Relaxed structures: Pnma Cr3C(001) on P41212 SiO2(100)

1 cell of Cr3C(001) on 1 of SiO2(100), with [100] along [010]; the film is strained by +4.5% and −4.5% in the plane and +0.0% along its normal. The learned potential PET-MAD placed the film on the substrate, for up to three pairs of terminations. DFT then relaxed up to 6 Å on each side of the interface, with the rest of the substrate held and the rest of the film rigid, and the same atoms of each slab alone.

The interface (12 C, 36 Cr, 32 O and 16 Si atoms), relaxed in r2SCAN+rVV10:
96
Lattice="4.9536 0 0 0 6.8552 0 0 0 46.08" pbc="T T F"
O 1.137 3.572 6.799
O 0.629 6.293 7.278
O 3.039 5.474 7.358
Si 1.492 4.84 7.561
Si 4.087 6.593 7.604
O 3.666 1.179 8.069
O 1.343 4.765 9.219
Si 3.437 1.758 9.595
O 1.906 2.177 9.791
O 4.392 3.012 9.878
Si 0.978 3.47 10.101
O 3.796 0.462 10.503
O 1.174 3.877 11.65
Si 3.989 0 12.046
O 0.569 6.405 12.256
O 3.046 5.591 12.384
Si 1.513 5.141 12.594
O 3.651 1.264 12.989
O 1.302 4.691 14.127
Si 3.441 1.714 14.523
O 1.908 2.164 14.733
O 4.385 2.978 14.861
Si 0.964 3.428 15.071
O 3.779 0.45 15.466
O 1.174 3.877 16.604
Si 3.989 0 17
O 0.569 6.405 17.21
O 3.046 5.591 17.338
Si 1.513 5.141 17.548
O 3.651 1.264 17.943
O 1.302 4.691 19.081
Si 3.441 1.714 19.476
O 1.908 2.164 19.686
O 4.385 2.978 19.814
Si 0.964 3.428 20.025
O 3.789 0.417 20.376
O 1.167 3.877 21.562
Si 3.977 6.839 21.915
O 0.55 6.402 22.178
O 3.025 5.599 22.293
Si 1.495 5.133 22.525
O 3.611 1.298 22.79
O 1.32 4.694 24.061
Si 3.255 1.898 24.222
O 1.634 2.13 24.406
O 4.115 3.258 24.504
Si 0.795 3.503 25.072
O 3.581 0.853 25.443
Cr 1.974 1.509 26.522
Cr 3.633 3.903 26.522
Cr 3.382 6.18 26.647
Cr 4.303 1.494 27.282
Cr 0.82 3.532 27.39
Cr 0.786 6.225 27.441
C 2.342 4.846 27.759
C 1.125 1.494 28.281
Cr 2.683 0.143 28.72
Cr 2.714 2.765 28.663
Cr 4.08 4.907 28.824
Cr 0.176 0.252 29.55
Cr 0.188 2.765 29.626
Cr 1.611 4.894 29.605
C 3.6 1.501 29.988
C 4.85 4.796 30.651
Cr 1.906 1.405 31.01
Cr 3.312 3.514 30.975
Cr 3.357 6.117 31.02
Cr 4.362 1.399 31.846
Cr 0.879 3.543 31.837
Cr 0.879 6.108 31.836
C 2.392 4.825 32.234
C 1.137 1.4 32.841
Cr 2.649 0.117 33.242
Cr 2.649 2.68 33.242
Cr 4.121 4.828 33.232
Cr 0.174 0.119 34.07
Cr 0.171 2.679 34.069
Cr 1.643 4.826 34.081
C 3.617 1.399 34.498
C 4.866 4.828 35.053
Cr 3.347 3.515 35.448
Cr 1.889 1.4 35.482
Cr 3.344 6.141 35.452
Cr 0.804 3.515 36.337
Cr 0.806 6.138 36.332
Cr 4.418 1.401 36.354
C 2.342 4.824 36.549
C 1.203 1.406 37.362
Cr 2.682 0.076 37.679
Cr 2.686 2.739 37.674
Cr 4.002 4.837 37.766
Cr 1.685 4.834 38.412
C 3.802 1.407 38.474
Cr 0.167 2.821 38.492
Cr 0.165 6.849 38.493
C 0.095 4.838 39.288

The strained slab of Pnma Cr3C(001) alone (12 C and 36 Cr atoms), relaxed in r2SCAN+rVV10:
48
Lattice="4.9536 0 0 0 6.8552 0 0 0 25.92" pbc="T T F"
Cr 1.948 1.542 6.641
Cr 3.661 3.725 6.732
Cr 3.403 6.314 6.658
Cr 4.276 1.64 7.4
Cr 0.975 3.523 7.437
Cr 0.627 6.251 7.43
C 2.28 5.041 7.68
C 1.111 1.379 8.381
Cr 2.679 0.065 8.716
Cr 2.667 2.631 8.843
Cr 4.042 4.766 8.761
Cr 1.628 4.844 9.596
Cr 0.198 0.102 9.66
Cr 0.215 2.69 9.677
C 3.624 1.356 10.056
C 4.873 4.795 10.623
Cr 3.343 3.503 11.042
Cr 3.34 6.086 11.033
Cr 1.915 1.37 11.075
Cr 4.368 1.376 11.9
Cr 0.885 3.52 11.891
Cr 0.884 6.085 11.89
C 2.398 4.802 12.288
C 1.143 1.377 12.895
Cr 2.655 0.094 13.297
Cr 2.655 2.657 13.296
Cr 4.126 4.805 13.287
Cr 0.18 0.096 14.124
Cr 0.177 2.656 14.123
Cr 1.649 4.803 14.135
C 3.622 1.376 14.552
C 4.872 4.805 15.107
Cr 1.895 1.377 15.536
Cr 3.353 3.492 15.502
Cr 3.35 6.118 15.506
Cr 4.424 1.378 16.408
Cr 0.81 3.492 16.392
Cr 0.812 6.115 16.386
C 2.347 4.801 16.603
C 1.209 1.383 17.416
Cr 2.688 0.053 17.733
Cr 2.691 2.716 17.728
Cr 4.007 4.814 17.82
C 3.808 1.384 18.528
Cr 0.172 2.797 18.546
Cr 1.691 4.811 18.466
Cr 0.171 6.825 18.547
C 0.1 4.815 19.343

The interface (12 C, 36 Cr, 32 O and 16 Si atoms), relaxed in r2SCAN+rVV10:
96
Lattice="4.9536 0 0 0 6.8552 0 0 0 44.8" pbc="T T F"
O 1.137 3.572 6.551
O 0.629 6.293 7.03
O 3.039 5.474 7.11
Si 1.492 4.84 7.313
Si 4.087 6.593 7.356
O 3.666 1.179 7.822
O 1.343 4.765 8.971
Si 3.437 1.758 9.346
O 1.906 2.177 9.543
O 4.392 3.012 9.63
Si 0.978 3.47 9.853
O 3.796 0.462 10.255
O 1.174 3.877 11.402
Si 3.989 0 11.798
O 0.569 6.405 12.008
O 3.046 5.591 12.136
Si 1.513 5.141 12.346
O 3.651 1.264 12.741
O 1.302 4.691 13.879
Si 3.441 1.714 14.275
O 1.908 2.164 14.485
O 4.385 2.978 14.613
Si 0.964 3.428 14.823
O 3.779 0.45 15.218
O 1.174 3.877 16.356
Si 3.989 0 16.752
O 0.569 6.405 16.962
O 3.046 5.591 17.09
Si 1.513 5.141 17.3
O 3.651 1.264 17.695
O 1.302 4.691 18.833
Si 3.441 1.714 19.228
O 1.908 2.164 19.438
O 4.385 2.978 19.567
Si 0.964 3.428 19.776
O 3.783 0.41 20.121
O 1.166 3.881 21.314
Si 3.967 6.843 21.664
O 0.539 6.408 21.93
O 3.014 5.611 22.059
Si 1.483 5.14 22.281
O 3.603 1.314 22.521
O 1.3 4.702 23.815
Si 3.246 1.937 23.943
O 1.621 2.135 24.128
O 4.109 3.284 24.246
Si 0.779 3.493 24.807
O 3.623 0.944 25.184
Cr 2.016 1.578 26.29
Cr 3.399 3.749 26.362
C 4.773 5.085 26.406
Cr 3.387 6.356 26.422
Cr 4.394 1.59 26.999
Cr 0.908 3.7 27.117
Cr 0.932 6.394 27.209
C 2.373 4.991 27.548
C 1.185 1.607 28.077
Cr 2.785 0.276 28.515
Cr 2.75 2.842 28.473
Cr 4.142 4.986 28.519
Cr 0.241 0.343 29.334
Cr 0.255 2.865 29.381
Cr 1.685 4.992 29.37
C 3.672 1.62 29.787
C 4.919 4.939 30.375
Cr 3.394 3.662 30.747
Cr 1.967 1.532 30.785
Cr 3.425 6.248 30.771
Cr 4.423 1.533 31.615
Cr 0.94 3.678 31.605
Cr 0.94 6.243 31.605
C 2.453 4.96 32.002
C 1.198 1.534 32.61
Cr 2.71 0.252 33.011
Cr 2.711 2.814 33.01
Cr 4.182 4.963 33.001
Cr 1.685 4.964 33.834
Cr 0.249 0.242 33.874
Cr 0.249 2.827 33.874
C 3.698 1.536 34.25
C 4.926 4.961 34.818
Cr 1.972 1.533 35.243
Cr 3.387 3.686 35.256
Cr 3.387 6.236 35.26
Cr 4.479 1.536 36.118
Cr 0.88 3.681 36.113
Cr 0.881 6.242 36.107
C 2.47 4.96 36.528
C 1.296 1.536 37.088
Cr 2.744 0.167 37.48
Cr 2.746 2.905 37.479
Cr 4.153 4.965 37.626
Cr 0.248 0.165 38.157
C 3.853 1.535 38.215
Cr 0.251 2.904 38.158
Cr 1.572 4.966 38.269

The strained slab of Pnma Cr3C(001) alone (12 C and 36 Cr atoms), relaxed in r2SCAN+rVV10:
48
Lattice="4.9536 0 0 0 6.8552 0 0 0 25.6" pbc="T T F"
C 4.701 4.958 6.835
Cr 1.948 1.53 6.857
Cr 3.377 3.552 6.931
Cr 3.377 6.364 6.931
Cr 0.864 3.626 7.626
Cr 0.864 6.291 7.625
Cr 4.34 1.53 7.689
C 2.33 4.958 8.019
C 1.186 1.532 8.632
Cr 2.715 0.214 9.02
Cr 2.716 2.849 9.018
Cr 4.109 4.959 9.006
Cr 0.246 0.222 9.88
Cr 0.245 2.84 9.879
Cr 1.67 4.959 9.866
C 3.682 1.531 10.246
C 4.896 4.96 10.869
Cr 1.961 1.532 11.273
Cr 3.395 3.666 11.263
Cr 3.394 6.254 11.263
Cr 4.411 1.533 12.11
Cr 0.928 3.677 12.1
Cr 0.928 6.242 12.1
C 2.441 4.959 12.497
C 1.186 1.534 13.105
Cr 2.698 0.251 13.506
Cr 2.698 2.814 13.505
Cr 4.169 4.962 13.496
Cr 1.673 4.963 14.329
Cr 0.236 0.242 14.369
Cr 0.237 2.826 14.369
C 3.685 1.535 14.745
C 4.913 4.96 15.312
Cr 1.96 1.533 15.738
Cr 3.375 3.686 15.751
Cr 3.374 6.235 15.755
Cr 4.466 1.535 16.613
Cr 0.867 3.68 16.608
Cr 0.868 6.241 16.602
C 2.457 4.959 17.023
C 1.283 1.535 17.582
Cr 2.732 0.166 17.975
Cr 2.734 2.904 17.974
Cr 4.141 4.964 18.121
Cr 0.235 0.164 18.652
C 3.84 1.534 18.709
Cr 0.238 2.903 18.653
Cr 1.559 4.965 18.764

The interface (12 C, 36 Cr, 32 O and 16 Si atoms), relaxed in r2SCAN+rVV10:
96
Lattice="4.9536 0 0 0 6.8552 0 0 0 46.08" pbc="T T F"
O 1.137 3.572 6.976
O 3.039 5.474 7.535
O 0.629 6.293 7.455
Si 1.492 4.84 7.739
Si 4.087 6.593 7.781
O 3.666 1.179 8.247
O 1.343 4.765 9.396
Si 3.437 1.758 9.772
O 1.906 2.177 9.968
O 4.392 3.012 10.055
Si 0.978 3.47 10.278
O 3.796 0.462 10.68
O 1.174 3.877 11.828
Si 3.989 0 12.223
O 0.569 6.405 12.433
O 3.046 5.591 12.561
Si 1.513 5.141 12.771
O 3.651 1.264 13.167
O 1.302 4.691 14.305
Si 3.441 1.714 14.7
O 1.908 2.164 14.91
O 4.385 2.978 15.038
Si 0.964 3.428 15.248
O 3.779 0.45 15.643
O 1.174 3.877 16.781
Si 3.989 0 17.177
O 0.569 6.405 17.387
O 3.046 5.591 17.515
Si 1.513 5.141 17.725
O 3.651 1.264 18.12
O 1.302 4.691 19.258
Si 3.441 1.714 19.654
O 1.908 2.164 19.864
O 4.385 2.978 19.992
Si 0.964 3.428 20.202
O 3.781 0.553 20.716
O 1.195 3.845 21.729
O 0.798 6.409 22.071
Si 4.17 6.728 22.122
O 3.255 5.399 22.251
Si 1.689 5.145 22.54
O 3.907 0.718 23.471
O 1.876 2.246 23.973
O 1.406 4.845 24.106
Si 3.37 1.863 24.447
O 4.349 3.15 24.354
Si 0.964 3.393 24.719
O 3.302 1.484 26.058
C 1.337 3.317 26.465
Cr 1.663 1.203 27.217
Cr 1.623 5.198 27.22
C 0.358 6.606 27.203
Cr 3.143 3.176 27.272
Cr 4.145 1.042 27.908
Cr 4.165 5.264 28.007
Cr 0.692 3.197 28.27
C 2.69 6.58 28.306
C 3.818 3.328 29.097
Cr 0.923 6.72 29.336
Cr 2.37 1.952 29.425
Cr 2.306 4.649 29.38
Cr 3.38 6.71 30.159
Cr 4.769 1.927 30.255
Cr 4.796 4.622 30.284
C 1.329 3.262 30.572
C 0.133 6.727 31.212
Cr 1.648 1.158 31.604
Cr 3.063 3.3 31.617
Cr 1.646 5.451 31.615
Cr 4.102 1.155 32.456
Cr 0.619 3.301 32.466
Cr 4.102 5.445 32.456
C 2.589 6.727 32.853
C 3.844 3.302 33.461
Cr 2.332 2.019 33.862
Cr 2.332 4.582 33.861
Cr 0.86 6.73 33.852
Cr 4.785 2.004 34.726
Cr 4.787 4.603 34.722
Cr 3.355 6.73 34.684
C 1.349 3.295 35.088
C 0.096 6.696 35.676
Cr 1.662 1.152 36.109
Cr 3.056 3.321 36.117
Cr 1.654 5.487 36.112
Cr 4.143 1.124 36.944
Cr 0.528 3.283 36.946
Cr 4.128 5.426 37.038
C 2.542 6.746 37.442
C 3.722 3.48 38.019
Cr 2.413 1.987 38.283
Cr 2.083 4.715 38.284
Cr 0.852 0.071 38.505
Cr 0.16 2.257 38.927
Cr 3.528 0 39.123
Cr 4.813 4.823 39.053

The strained slab of Pnma Cr3C(001) alone (12 C and 36 Cr atoms), relaxed in r2SCAN+rVV10:
48
Lattice="4.9536 0 0 0 6.8552 0 0 0 25.92" pbc="T T F"
C 1.645 3.259 6.712
Cr 1.598 1.295 7.405
Cr 1.598 5.221 7.406
C 0.317 6.686 7.386
Cr 3.298 3.258 7.455
Cr 4.153 1.143 8.199
Cr 4.149 5.378 8.193
Cr 0.633 3.258 8.311
C 2.664 6.688 8.494
C 3.826 3.245 9.353
Cr 0.915 6.677 9.537
Cr 2.305 1.91 9.573
Cr 2.309 4.582 9.576
Cr 3.351 6.676 10.375
Cr 4.785 1.917 10.48
Cr 4.783 4.585 10.477
C 1.336 3.25 10.787
C 0.121 6.674 11.405
Cr 1.64 1.102 11.809
Cr 3.061 3.249 11.819
Cr 1.642 5.394 11.804
Cr 4.096 1.102 12.655
Cr 0.613 3.249 12.665
Cr 4.096 5.393 12.655
C 2.583 6.675 13.052
C 3.838 3.25 13.659
Cr 2.326 1.967 14.061
Cr 2.326 4.53 14.06
Cr 0.854 6.678 14.051
Cr 4.779 1.952 14.925
Cr 4.781 4.551 14.921
Cr 3.349 6.678 14.883
C 1.343 3.243 15.286
C 0.09 6.643 15.874
Cr 1.656 1.1 16.308
Cr 3.05 3.269 16.315
Cr 1.648 5.435 16.311
Cr 4.137 1.072 17.143
Cr 0.522 3.23 17.145
Cr 4.122 5.373 17.237
C 2.536 6.694 17.64
C 3.716 3.427 18.218
Cr 2.407 1.935 18.482
Cr 2.077 4.663 18.483
Cr 0.846 0.019 18.704
Cr 0.154 2.205 19.125
Cr 4.807 4.771 19.252
Cr 3.522 6.803 19.322
